Relaxed structures from a DFT study of Mn on Zn's site in ZnO (P63mc)

They can include metastable forms and reference structures, such as a clean host or a free molecule. Learned potentials proposed many of the starting structures, and made any amorphous part.

A periodic cell (MnO70Zn69, net moment 5 μB), relaxed in HSE06:
140
Lattice="0 11.2078 -5.2115 8.0885 -8.4059 -5.2115 -8.0885 -8.4059 -5.2115" pbc="T T T"
O 0.003 -9.34 -13.659
O 0.001 -3.735 -13.657
Zn -0.001 -7.475 -13.027
Zn -1.612 -4.677 -13.032
Zn 1.618 -4.666 -13.026
Zn -3.228 -1.887 -13.032
Zn 0 -1.868 -13.031
Zn 3.235 -1.87 -13.029
O -1.612 -10.277 -11.058
O -3.235 -7.464 -11.058
O 3.235 -7.473 -11.052
O -1.617 -4.669 -11.053
O -3.237 -1.87 -11.052
O 0 -1.866 -11.051
O -1.619 0.934 -11.052
O 1.618 0.932 -11.05
O 4.852 0.932 -11.05
O 0.001 -13.075 -11.049
O 1.618 -10.276 -11.049
O -0.001 -7.473 -11.049
O 1.618 -4.668 -11.047
O 3.235 -1.868 -11.049
O -4.853 0.933 -10.993
Zn -0.001 -14.943 -10.425
Zn -1.618 -12.142 -10.425
Zn 1.619 -12.143 -10.423
Zn 0.002 -9.341 -10.423
Zn -1.617 -6.536 -10.424
Zn 1.618 -6.539 -10.428
Zn -3.235 -3.738 -10.425
Zn -0.001 -3.734 -10.427
Zn 3.235 -3.735 -10.42
Zn -4.853 -0.944 -10.41
Zn -1.62 -0.934 -10.427
Zn 1.618 -0.935 -10.423
Zn 4.853 -0.935 -10.423
Zn -6.479 1.873 -10.409
Zn -3.228 1.873 -10.409
Zn 0 1.867 -10.427
Zn 3.235 1.869 -10.428
Zn 6.47 1.867 -10.427
O -3.183 -9.308 -8.467
O -1.619 -12.142 -8.445
O 1.619 -12.144 -8.444
O 0.014 -9.338 -8.446
O 3.235 -9.339 -8.446
O -4.853 -6.538 -8.445
O -1.609 -6.525 -8.446
O 1.619 -6.537 -8.449
O 4.851 -6.537 -8.449
O -6.471 -3.736 -8.446
O -3.236 -3.736 -8.446
O 0.001 -3.732 -8.449
O 3.235 -3.733 -8.441
O 6.47 -3.732 -8.449
O -4.853 -0.939 -8.434
O -1.621 -0.934 -8.448
O 1.619 -0.934 -8.443
O 4.851 -0.934 -8.443
O -6.475 1.871 -8.432
O -3.232 1.871 -8.432
O -0.003 1.864 -8.449
O 3.235 1.867 -8.45
O 6.474 1.864 -8.449
O -4.853 4.67 -8.445
O -1.619 4.671 -8.445
O 1.612 4.655 -8.449
O 4.859 4.655 -8.449
Mn -4.854 -10.274 -7.826
Zn -1.6 -10.272 -7.82
Zn 1.624 -10.276 -7.818
Zn 4.847 -10.276 -7.818
Zn -3.225 -7.456 -7.819
Zn 0.002 -7.47 -7.822
Zn 3.235 -7.471 -7.823
Zn -4.853 -4.669 -7.819
Zn -1.615 -4.662 -7.817
Zn 1.615 -4.67 -7.825
Zn 4.855 -4.67 -7.825
Zn -6.472 -1.87 -7.815
Zn -3.234 -1.87 -7.815
Zn -0.002 -1.866 -7.824
Zn 3.235 -1.867 -7.812
Zn 6.472 -1.866 -7.824
Zn -4.853 0.934 -7.822
Zn -1.617 0.93 -7.815
Zn 1.618 0.937 -7.825
Zn 4.853 0.937 -7.825
Zn -3.236 3.74 -7.814
Zn -0.006 3.729 -7.82
Zn 3.235 3.734 -7.821
Zn -1.618 6.538 -7.819
Zn 1.61 6.519 -7.821
O -6.472 -7.472 -5.839
O -3.235 -7.472 -5.839
O -0.002 -7.474 -5.842
O 3.235 -7.472 -5.843
O 6.473 -7.474 -5.842
O -4.853 -4.672 -5.84
O -1.619 -4.669 -5.838
O 1.611 -4.674 -5.847
O 4.86 -4.674 -5.847
O -3.236 -1.871 -5.837
O -0.006 -1.871 -5.846
O 3.235 -1.868 -5.827
O -1.617 0.932 -5.837
O 1.617 0.942 -5.847
O -3.236 3.738 -5.836
O -0.001 3.737 -5.842
O 3.235 3.737 -5.841
O -1.617 6.54 -5.84
O 1.619 6.536 -5.841
O 0.001 9.34 -5.84
Zn -4.853 -6.54 -5.213
Zn -1.617 -6.537 -5.213
Zn 1.616 -6.541 -5.216
Zn 4.854 -6.541 -5.216
Zn 3.235 -3.751 -5.23
Zn -3.237 -3.738 -5.212
Zn 0 -3.736 -5.214
Zn -4.853 -0.934 -5.215
Zn -1.62 -0.935 -5.212
Zn 1.605 -0.926 -5.228
Zn 4.865 -0.926 -5.228
Zn -3.236 1.867 -5.216
Zn -0.001 1.87 -5.213
Zn 3.235 1.869 -5.215
Zn -1.617 4.672 -5.215
Zn 1.617 4.668 -5.214
Zn 0.002 7.472 -5.216
O 3.235 -3.798 -3.256
O 1.565 -0.902 -3.256
O -3.237 -3.738 -3.232
O 0.001 -3.736 -3.233
O -1.632 -0.932 -3.234
O -0.009 1.881 -3.235
Zn -0.018 -1.866 -2.608
Zn -1.62 0.936 -2.611
Zn 1.606 0.95 -2.608
Zn -0.003 3.744 -2.605

A periodic cell (MnO70Zn69, charge +1, net moment 4 μB), relaxed in HSE06:
140
Lattice="0 11.2078 -5.2115 8.0885 -8.4059 -5.2115 -8.0885 -8.4059 -5.2115" pbc="T T T"
O 0.008 -9.337 -13.673
O 0.007 -3.738 -13.675
Zn 0.011 -7.47 -13.042
Zn -1.616 -4.67 -13.032
Zn 1.618 -4.664 -13.018
Zn -3.239 -1.861 -13.033
Zn 0.003 -1.868 -13.025
Zn 3.233 -1.866 -13.024
O -0.001 -13.066 -11.057
O -1.608 -10.273 -11.063
O 1.618 -10.275 -11.066
O 0.008 -7.471 -11.067
O 3.227 -7.471 -11.067
O -1.614 -4.666 -11.055
O 1.618 -4.67 -11.052
O -3.241 -1.859 -11.053
O -1.616 0.935 -11.051
O -4.863 0.962 -11.079
O -3.228 -7.471 -11.038
O 0.002 -1.868 -11.049
O 3.234 -1.868 -11.048
O 1.618 0.934 -11.043
O 4.852 0.936 -11.05
Zn -0.043 -14.91 -10.418
Zn -1.624 -12.132 -10.423
Zn 1.617 -12.13 -10.418
Zn 0.006 -9.336 -10.43
Zn -1.599 -6.533 -10.432
Zn 1.618 -6.537 -10.421
Zn -3.226 -3.726 -10.433
Zn 0.003 -3.734 -10.421
Zn 3.233 -3.734 -10.421
Zn -4.857 -0.918 -10.44
Zn -1.616 -0.934 -10.427
Zn 1.618 -0.932 -10.415
Zn 4.852 -0.933 -10.426
Zn -6.47 1.881 -10.45
Zn -3.229 1.86 -10.42
Zn 0.002 1.865 -10.412
Zn 3.234 1.865 -10.411
Zn 6.465 1.861 -10.42
O -3.224 -9.35 -8.453
O 0.003 -9.34 -8.45
O 3.232 -9.34 -8.45
O -3.237 -3.748 -8.45
O 6.471 -3.746 -8.45
O -4.861 -0.932 -8.462
O -6.471 1.893 -8.492
O -4.859 4.669 -8.461
O -1.615 -12.149 -8.447
O 1.618 -12.142 -8.445
O -4.853 -6.614 -8.37
O -1.606 -6.536 -8.45
O 1.617 -6.535 -8.446
O 4.839 -6.536 -8.45
O -6.471 -3.769 -8.444
O 0.001 -3.736 -8.444
O 3.234 -3.735 -8.443
O -1.624 -0.934 -8.446
O 1.617 -0.927 -8.429
O 4.859 -0.933 -8.445
O -3.241 1.868 -8.446
O -0.003 1.867 -8.427
O 3.238 1.867 -8.426
O 6.476 1.868 -8.446
O -1.614 4.673 -8.433
O 1.618 4.666 -8.43
O 4.85 4.672 -8.433
Zn -4.847 -10.268 -7.846
Zn -1.602 -10.285 -7.818
Zn 1.618 -10.274 -7.811
Zn 4.837 -10.284 -7.817
Zn -3.157 -7.512 -7.795
Zn 0.013 -7.476 -7.813
Zn 3.222 -7.476 -7.813
Zn -1.61 -4.669 -7.815
Zn 1.618 -4.67 -7.816
Zn 4.845 -4.669 -7.816
Zn -4.838 -4.65 -7.807
Zn -6.471 -1.875 -7.831
Zn -3.244 -1.867 -7.831
Zn -0.007 -1.868 -7.828
Zn 3.242 -1.868 -7.828
Zn 6.479 -1.866 -7.83
Zn -4.864 0.936 -7.831
Zn -1.627 0.931 -7.818
Zn 1.617 0.94 -7.809
Zn 4.862 0.932 -7.817
Zn -3.236 3.736 -7.82
Zn -0.001 3.735 -7.805
Zn 3.237 3.735 -7.804
Zn -1.614 6.545 -7.821
Zn 1.618 6.538 -7.823
O -6.467 -7.38 -5.98
O -3.245 -1.868 -5.852
O 0.011 9.37 -5.868
O -3.227 -7.474 -5.829
O 0.002 -7.476 -5.833
O 3.234 -7.476 -5.833
O 6.465 -7.473 -5.831
O -4.852 -4.659 -5.844
O -1.621 -4.674 -5.837
O 1.618 -4.676 -5.836
O 4.856 -4.674 -5.838
O -0.009 -1.87 -5.843
O 3.244 -1.87 -5.842
O -1.627 0.934 -5.829
O 1.617 0.948 -5.801
O -3.239 3.74 -5.843
O -0.003 3.725 -5.812
O 3.238 3.724 -5.811
O -1.612 6.548 -5.841
O 1.618 6.541 -5.843
Zn 1.617 -0.951 -5.272
Zn -4.806 -6.503 -5.204
Zn -1.602 -6.536 -5.198
Zn 1.618 -6.543 -5.202
Zn 4.839 -6.536 -5.199
Zn -3.228 -3.725 -5.211
Zn 0 -3.742 -5.221
Zn 3.236 -3.742 -5.221
Zn -4.86 -0.931 -5.218
Zn -1.632 -0.941 -5.224
Zn 4.867 -0.941 -5.223
Zn -3.254 1.872 -5.22
Zn -0.025 1.862 -5.227
Zn 3.257 1.861 -5.227
Zn -1.627 4.681 -5.221
Zn 1.617 4.677 -5.217
Zn 0.004 7.489 -5.228
O 1.618 -0.86 -3.272
O -3.238 -3.742 -3.235
O 0.007 -3.722 -3.238
O 3.229 -3.723 -3.238
O -1.63 -0.944 -3.242
O -0.006 1.796 -3.167
Zn -0.007 -1.861 -2.635
Zn -1.694 0.896 -2.586
Mn 1.62 0.992 -2.63
Zn -0.017 3.753 -2.599

A periodic cell (MnO70Zn69, charge +2, net moment 3 μB), relaxed in HSE06:
140
Lattice="0 11.2078 -5.2115 8.0885 -8.4059 -5.2115 -8.0885 -8.4059 -5.2115" pbc="T T T"
O 0.008 -9.338 -13.654
O 0.007 -3.746 -13.663
Zn 0.005 -7.468 -13.034
Zn -1.619 -4.66 -13.037
Zn 1.625 -4.676 -13.024
Zn -3.166 -1.874 -13.023
Zn 0.033 -1.885 -13.029
Zn 3.236 -1.871 -13.018
O -4.85 0.968 -11.319
O 0.014 -13.083 -11.067
O 1.628 -10.277 -11.065
O 0.011 -7.466 -11.06
O 3.236 -7.473 -11.052
O -1.619 -4.66 -11.059
O 1.622 -4.674 -11.05
O 0.003 -1.87 -11.052
O -3.237 -1.845 -11.072
O -1.608 0.926 -11.053
O -1.606 -10.273 -11.037
O -3.23 -7.475 -11.027
O 3.236 -1.871 -11.037
O 1.619 0.929 -11.048
O 4.852 0.929 -11.048
Zn -0.001 -14.937 -10.424
Zn -1.589 -12.149 -10.441
Zn 1.629 -12.142 -10.43
Zn 0.027 -9.331 -10.436
Zn -1.598 -6.526 -10.441
Zn 1.624 -6.536 -10.413
Zn -3.232 -3.735 -10.433
Zn 0.008 -3.739 -10.425
Zn 3.235 -3.738 -10.411
Zn -4.852 -0.986 -10.428
Zn -1.598 -0.944 -10.409
Zn 1.62 -0.936 -10.414
Zn 4.851 -0.936 -10.414
Zn -6.545 1.903 -10.424
Zn -3.16 1.902 -10.423
Zn 0.021 1.871 -10.415
Zn 3.236 1.863 -10.42
Zn 6.451 1.871 -10.415
O -1.598 -12.148 -8.458
O 1.625 -12.141 -8.452
O 0.007 -9.334 -8.454
O -4.854 -6.574 -8.456
O -1.622 -6.561 -8.456
O -6.464 -3.736 -8.461
O -3.242 -3.737 -8.461
O -4.853 -0.913 -8.492
O -6.453 1.858 -8.487
O -3.252 1.859 -8.486
O -1.624 4.661 -8.451
O -3.288 -9.462 -8.368
O 3.235 -9.333 -8.445
O 1.618 -6.532 -8.435
O 4.851 -6.532 -8.435
O -0.006 -3.74 -8.442
O 3.235 -3.729 -8.416
O 6.476 -3.739 -8.441
O -1.626 -0.932 -8.443
O 1.61 -0.93 -8.424
O 4.86 -0.93 -8.423
O -0.002 1.877 -8.439
O 3.236 1.874 -8.433
O 6.473 1.876 -8.439
O -4.853 4.666 -8.446
O 1.633 4.708 -8.449
O 4.839 4.707 -8.449
Mn -4.854 -10.227 -7.871
Zn -1.523 -10.318 -7.799
Zn 1.633 -10.278 -7.816
Zn 4.837 -10.277 -7.816
Zn 0.011 -7.47 -7.814
Zn 3.235 -7.472 -7.813
Zn -3.225 -7.424 -7.81
Zn -4.853 -4.673 -7.831
Zn -1.625 -4.673 -7.833
Zn 1.61 -4.669 -7.82
Zn 4.861 -4.669 -7.82
Zn -6.463 -1.87 -7.824
Zn -3.243 -1.871 -7.824
Zn -0.013 -1.873 -7.822
Zn 3.235 -1.854 -7.834
Zn 6.484 -1.872 -7.822
Zn -4.852 0.935 -7.8
Zn -1.622 0.937 -7.822
Zn 1.614 0.943 -7.816
Zn 4.857 0.943 -7.816
Zn -3.241 3.731 -7.812
Zn 0.002 3.746 -7.826
Zn 3.236 3.74 -7.823
Zn -1.65 6.522 -7.817
Zn 1.548 6.533 -7.812
O -6.463 -7.48 -5.859
O -3.243 -7.48 -5.858
O -4.853 -4.683 -5.858
O -1.632 -4.678 -5.855
O -3.246 -1.871 -5.853
O 1.621 6.563 -5.861
O -0.004 -7.472 -5.836
O 3.236 -7.473 -5.832
O 6.476 -7.472 -5.837
O 1.619 -4.658 -5.815
O 4.852 -4.658 -5.815
O -0.013 -1.867 -5.827
O 3.234 -1.842 -5.804
O -1.628 0.94 -5.848
O 1.612 0.932 -5.817
O -3.239 3.733 -5.838
O 0.002 3.748 -5.848
O 3.235 3.746 -5.846
O -1.62 6.537 -5.84
O -0.007 9.332 -5.844
Zn 3.235 -3.726 -5.32
Zn 1.584 -0.928 -5.278
Zn 4.883 -0.93 -5.282
Zn -4.853 -6.528 -5.2
Zn -1.616 -6.531 -5.212
Zn 1.618 -6.545 -5.224
Zn 4.854 -6.545 -5.224
Zn -3.247 -3.736 -5.219
Zn -0.029 -3.743 -5.23
Zn -4.853 -0.934 -5.208
Zn -1.645 -0.925 -5.225
Zn -3.242 1.87 -5.202
Zn -0.02 1.882 -5.23
Zn 3.235 1.882 -5.231
Zn -1.625 4.668 -5.213
Zn 1.614 4.672 -5.222
Zn -0.019 7.464 -5.197
O -3.242 -3.735 -3.24
O -0.019 -3.74 -3.246
O 3.239 -3.507 -3.177
O 1.663 -1.047 -3.165
O -1.628 -0.927 -3.243
O 0.003 1.848 -3.245
Zn -0.094 -1.909 -2.59
Zn -1.629 0.937 -2.604
Zn 1.604 0.979 -2.601
Zn 0.008 3.734 -2.621

A periodic cell (MnO70Zn69, charge +1, net moment 4 μB), relaxed in HSE06:
140
Lattice="0 11.2078 -5.2115 8.0885 -8.4059 -5.2115 -8.0885 -8.4059 -5.2115" pbc="T T T"
O 0.005 -9.34 -13.66
O 0.002 -3.743 -13.661
Zn -3.23 -1.861 -13.061
Zn 0.002 -7.472 -13.035
Zn -1.622 -4.663 -13.036
Zn 1.621 -4.669 -13.028
Zn 0.016 -1.88 -13.032
Zn 3.235 -1.868 -13.026
O -4.849 1.027 -11.193
O 0.009 -13.075 -11.066
O 1.626 -10.273 -11.069
O 0.004 -7.468 -11.058
O 3.235 -7.472 -11.055
O -1.624 -4.661 -11.056
O 1.62 -4.67 -11.051
O 0.002 -1.867 -11.053
O -3.246 -1.839 -11.082
O -1.611 -10.272 -11.041
O -3.233 -7.484 -11.025
O 3.235 -1.868 -11.046
O -1.61 0.932 -11.043
O 1.619 0.93 -11.048
O 4.852 0.93 -11.048
Zn -4.852 -0.919 -10.453
Zn -0.007 -14.933 -10.426
Zn -1.604 -12.149 -10.438
Zn 1.624 -12.138 -10.433
Zn 0.018 -9.335 -10.434
Zn -1.608 -6.528 -10.436
Zn 1.62 -6.536 -10.424
Zn -3.239 -3.719 -10.443
Zn 0.001 -3.736 -10.429
Zn 3.235 -3.734 -10.418
Zn -1.612 -0.942 -10.422
Zn 1.619 -0.937 -10.415
Zn 4.852 -0.936 -10.414
Zn -6.514 1.902 -10.421
Zn -3.189 1.903 -10.418
Zn 0.015 1.87 -10.413
Zn 3.236 1.863 -10.417
Zn 6.456 1.87 -10.413
O -1.606 -12.152 -8.456
O 1.621 -12.141 -8.453
O 0.012 -9.338 -8.453
O -1.619 -6.55 -8.453
O -6.463 -3.734 -8.465
O -3.244 -3.734 -8.465
O -4.853 -0.909 -8.495
O -6.464 1.866 -8.465
O -3.241 1.867 -8.463
O 1.625 4.684 -8.453
O 4.846 4.683 -8.453
O -3.235 -9.418 -8.373
O 3.235 -9.337 -8.449
O -4.854 -6.572 -8.447
O 1.618 -6.538 -8.446
O 4.851 -6.537 -8.446
O -0.007 -3.736 -8.449
O 3.235 -3.729 -8.432
O 6.477 -3.735 -8.448
O -1.624 -0.934 -8.449
O 1.614 -0.935 -8.43
O 4.856 -0.935 -8.429
O 0.003 1.871 -8.436
O 3.235 1.864 -8.432
O 6.467 1.87 -8.436
O -4.853 4.67 -8.448
O -1.62 4.664 -8.449
Zn -1.539 -10.314 -7.797
Zn 1.63 -10.278 -7.816
Zn 4.84 -10.278 -7.815
Mn -4.851 -10.216 -7.844
Zn -3.221 -7.453 -7.81
Zn 0.008 -7.471 -7.818
Zn 3.235 -7.472 -7.819
Zn -4.854 -4.678 -7.834
Zn -1.627 -4.669 -7.833
Zn 1.611 -4.67 -7.831
Zn 4.859 -4.67 -7.831
Zn -6.46 -1.866 -7.834
Zn -3.246 -1.866 -7.834
Zn -0.009 -1.871 -7.821
Zn 3.235 -1.862 -7.812
Zn 6.479 -1.87 -7.82
Zn -4.853 0.94 -7.81
Zn -1.619 0.934 -7.823
Zn 1.616 0.933 -7.807
Zn 4.854 0.933 -7.807
Zn -3.238 3.738 -7.815
Zn 0.004 3.744 -7.823
Zn 3.235 3.736 -7.826
Zn -1.634 6.527 -7.82
Zn 1.611 6.545 -7.849
O -4.853 -4.672 -5.857
O -1.628 -4.67 -5.855
O -3.244 -1.867 -5.858
O 1.629 6.568 -5.871
O -6.472 -7.462 -5.848
O -3.234 -7.462 -5.847
O -0.003 -7.475 -5.84
O 3.235 -7.478 -5.838
O 6.474 -7.475 -5.84
O 1.608 -4.672 -5.846
O 4.861 -4.672 -5.845
O -0.009 -1.868 -5.832
O 3.234 -1.853 -5.805
O -1.622 0.938 -5.846
O 1.614 0.923 -5.815
O -3.237 3.737 -5.839
O 0.006 3.746 -5.844
O 3.235 3.739 -5.846
O -1.619 6.54 -5.841
O -0.006 9.339 -5.833
Zn 3.235 -3.753 -5.276
Zn -4.854 -6.526 -5.21
Zn -1.611 -6.527 -5.213
Zn 1.618 -6.544 -5.224
Zn 4.853 -6.544 -5.224
Zn -3.242 -3.733 -5.221
Zn -0.015 -3.742 -5.227
Zn -4.853 -0.933 -5.213
Zn -1.636 -0.929 -5.223
Zn 1.593 -0.94 -5.23
Zn 4.875 -0.941 -5.231
Zn -3.238 1.87 -5.212
Zn -0.01 1.879 -5.224
Zn 3.235 1.875 -5.22
Zn -1.619 4.671 -5.217
Zn 1.622 4.688 -5.231
Zn -0.006 7.465 -5.211
O 3.235 -3.66 -3.276
O -3.239 -3.736 -3.241
O -0.012 -3.746 -3.245
O 1.612 -1.007 -3.169
O -1.632 -0.932 -3.241
O 0 1.858 -3.242
Zn -0.077 -1.906 -2.588
Zn -1.626 0.935 -2.607
Zn 1.601 0.951 -2.601
Zn 0.008 3.738 -2.622

A periodic cell (MnO70Zn69, charge +1, net moment 4 μB), relaxed in HSE06:
140
Lattice="0 11.2078 -5.2115 8.0885 -8.4059 -5.2115 -8.0885 -8.4059 -5.2115" pbc="T T T"
O 0.005 -9.342 -13.657
O 0.002 -3.745 -13.658
Zn -3.229 -1.864 -13.057
Zn 0.002 -7.473 -13.032
Zn -1.621 -4.665 -13.033
Zn 1.621 -4.671 -13.025
Zn 0.016 -1.881 -13.029
Zn 3.235 -1.87 -13.023
O -4.85 1.024 -11.191
O 0.009 -13.077 -11.063
O 1.626 -10.274 -11.066
O 0.004 -7.47 -11.055
O 3.235 -7.474 -11.052
O -1.624 -4.663 -11.053
O 0.002 -1.869 -11.05
O -3.246 -1.841 -11.079
O -1.61 -10.274 -11.038
O -3.233 -7.485 -11.022
O 1.62 -4.672 -11.048
O 3.235 -1.87 -11.042
O -1.61 0.93 -11.04
O 1.619 0.928 -11.045
O 4.852 0.928 -11.045
Zn -0.007 -14.935 -10.423
Zn -1.604 -12.15 -10.435
Zn 1.624 -12.14 -10.43
Zn 0.018 -9.337 -10.431
Zn -1.608 -6.53 -10.433
Zn 1.62 -6.538 -10.421
Zn -3.239 -3.721 -10.439
Zn 0.001 -3.738 -10.426
Zn 3.235 -3.736 -10.415
Zn -4.852 -0.923 -10.449
Zn -1.612 -0.944 -10.419
Zn 1.619 -0.938 -10.412
Zn 4.851 -0.938 -10.411
Zn -6.515 1.9 -10.418
Zn -3.189 1.901 -10.416
Zn 0.015 1.868 -10.41
Zn 3.236 1.861 -10.414
Zn 6.456 1.868 -10.41
O -1.606 -12.154 -8.453
O -6.463 -3.735 -8.461
O -3.244 -3.736 -8.461
O -4.853 -0.911 -8.492
O -6.464 1.864 -8.463
O -3.242 1.865 -8.461
O 1.621 -12.143 -8.45
O -3.235 -9.417 -8.371
O 0.012 -9.34 -8.45
O 3.235 -9.339 -8.446
O -4.854 -6.573 -8.444
O -1.619 -6.552 -8.45
O 1.619 -6.539 -8.443
O 4.851 -6.539 -8.443
O -0.007 -3.738 -8.446
O 3.235 -3.731 -8.429
O 6.477 -3.737 -8.445
O -1.624 -0.936 -8.446
O 1.615 -0.937 -8.426
O 4.856 -0.937 -8.426
O 0.003 1.869 -8.433
O 3.235 1.862 -8.429
O 6.468 1.868 -8.433
O -4.853 4.668 -8.445
O -1.62 4.662 -8.446
O 1.624 4.682 -8.45
O 4.846 4.681 -8.45
Zn -1.54 -10.315 -7.795
Zn 1.63 -10.28 -7.813
Zn 4.84 -10.28 -7.812
Mn -4.851 -10.218 -7.841
Zn -3.221 -7.454 -7.808
Zn 0.008 -7.473 -7.815
Zn 3.235 -7.474 -7.816
Zn -4.854 -4.679 -7.831
Zn -1.626 -4.67 -7.83
Zn 1.611 -4.672 -7.828
Zn 4.859 -4.672 -7.828
Zn -6.46 -1.868 -7.831
Zn -3.246 -1.868 -7.83
Zn -0.009 -1.873 -7.818
Zn 3.235 -1.864 -7.809
Zn 6.479 -1.872 -7.817
Zn -4.853 0.938 -7.807
Zn -1.619 0.932 -7.82
Zn 1.616 0.931 -7.804
Zn 4.854 0.931 -7.804
Zn -3.238 3.736 -7.812
Zn 0.003 3.741 -7.821
Zn 3.235 3.734 -7.823
Zn -1.634 6.525 -7.817
Zn 1.611 6.543 -7.846
O -4.853 -4.673 -5.854
O -1.627 -4.671 -5.852
O -3.244 -1.869 -5.855
O 1.629 6.566 -5.867
O -6.472 -7.464 -5.845
O -3.234 -7.463 -5.844
O -0.003 -7.477 -5.837
O 3.235 -7.48 -5.835
O 6.474 -7.477 -5.837
O 1.609 -4.674 -5.843
O 4.861 -4.674 -5.842
O -0.009 -1.869 -5.829
O 3.235 -1.856 -5.801
O -1.622 0.936 -5.843
O 1.614 0.921 -5.812
O -3.237 3.734 -5.836
O 0.006 3.744 -5.841
O 3.235 3.737 -5.843
O -1.619 6.538 -5.838
O -0.006 9.337 -5.83
Zn 3.235 -3.755 -5.272
Zn -4.854 -6.528 -5.207
Zn -1.611 -6.529 -5.211
Zn 1.617 -6.546 -5.221
Zn 4.853 -6.546 -5.221
Zn -3.242 -3.734 -5.218
Zn -0.014 -3.744 -5.223
Zn -4.853 -0.935 -5.21
Zn -1.636 -0.931 -5.22
Zn 1.593 -0.942 -5.227
Zn 4.875 -0.942 -5.227
Zn -3.238 1.868 -5.209
Zn -0.01 1.877 -5.221
Zn 3.235 1.874 -5.217
Zn -1.619 4.669 -5.214
Zn 1.621 4.685 -5.228
Zn -0.006 7.463 -5.208
O 3.235 -3.664 -3.272
O -3.239 -3.737 -3.238
O -0.012 -3.748 -3.242
O 1.613 -1.008 -3.165
O -1.631 -0.934 -3.238
O 0 1.856 -3.239
Zn -0.077 -1.908 -2.586
Zn -1.626 0.933 -2.604
Zn 1.601 0.95 -2.598
Zn 0.008 3.736 -2.619
